Relaxed surfaces of MgCd2Se2S (Imm2)

Miller indices refer to the conventional cell with roughly a = 12.7 Å, b = 4.2 Å, c = 5.9 Å. A slab's termination, or an adsorbate's site, needn't be the most stable one. Unless it was free, the lattice is the bulk crystal's, which may come from another functional.

A (100) slab (4 Cd, 2 Mg, 2 S and 4 Se atoms), relaxed in r2SCAN+rVV10:
12
Lattice="4.2083 0 0 0 5.931 0 0 0 24.7978" pbc="T T F"
Se 0 1.52 6.994
Cd 2.104 2.776 7.746
Mg 0 0.095 9.104
S 2.104 4.746 9.29
Se 0 1.649 11.195
Cd 2.104 3.249 11.372
Cd 0 0.283 13.426
Se 2.104 4.615 13.603
S 0 1.78 15.508
Mg 2.104 3.06 15.694
Cd 0 5.742 17.052
Se 2.104 4.486 17.804

A (312) slab (10 Cd, 5 Mg, 5 S and 10 Se atoms), relaxed in r2SCAN+rVV10 with the first 6 atoms held:
30
Lattice="7.3002 0 0 -0.0167 10.2964 0 0 0 22.9396" pbc="T T F"
Se 7.229 2.546 11.404
Mg 4.871 6.872 11.394
Cd 2.443 3.347 11.546
Se 2.472 5.979 11.47
S 4.785 9.329 11.538
Cd 7.168 10.211 11.471
Se 2.274 5.981 6.985
Se 4.78 9.447 7.06
S 7.116 2.589 7.286
Mg 6.945 0.264 7.702
Cd 4.527 6.978 7.726
Cd 2.029 3.541 7.752
Mg 6.068 3.477 9.269
Cd 1.155 6.718 9.253
Se 1.148 9.367 9.314
Cd 3.688 10.133 9.347
Se 3.715 2.485 9.403
S 6.02 5.927 9.437
Se 6.034 5.968 13.484
S 3.636 2.44 13.607
Se 1.261 9.385 13.561
Mg 3.671 10.277 13.56
Cd 6.048 3.33 13.674
Cd 1.236 6.744 13.732
Mg 2.201 3.547 15.194
Cd 4.433 7.064 15.21
Cd 6.963 0.205 15.252
S 2.374 5.845 15.773
Se 4.637 9.54 15.816
Se 7.262 2.667 15.902

A (010) slab (10 Cd, 5 Mg, 5 S and 10 Se atoms), relaxed in r2SCAN+rVV10:
30
Lattice="5.931 0 0 0 12.6604 0 0 0 22.7966" pbc="T T F"
Se 1.59 2.026 6.937
Se 1.59 10.634 6.937
S 1.691 6.33 7.216
Cd 0.486 4.234 7.636
Cd 0.486 8.426 7.636
Mg 0.305 0 7.651
Cd 2.968 2.029 9.173
Cd 2.968 10.631 9.173
S 4.523 0 9.331
Se 4.412 4.249 9.289
Mg 2.914 6.33 9.296
Se 4.412 8.412 9.289
Mg 5.82 0 11.398
Se 1.485 2.026 11.398
Cd 0.071 4.269 11.398
S 1.597 6.33 11.398
Cd 0.071 8.391 11.398
Se 1.485 10.635 11.398
S 4.523 0 13.465
Se 4.412 4.249 13.507
Mg 2.914 6.33 13.5
Se 4.412 8.412 13.507
Cd 2.968 2.029 13.623
Cd 2.968 10.631 13.623
Mg 0.305 0 15.146
Cd 0.486 4.234 15.16
Cd 0.486 8.426 15.16
S 1.691 6.33 15.581
Se 1.59 2.026 15.86
Se 1.59 10.634 15.86
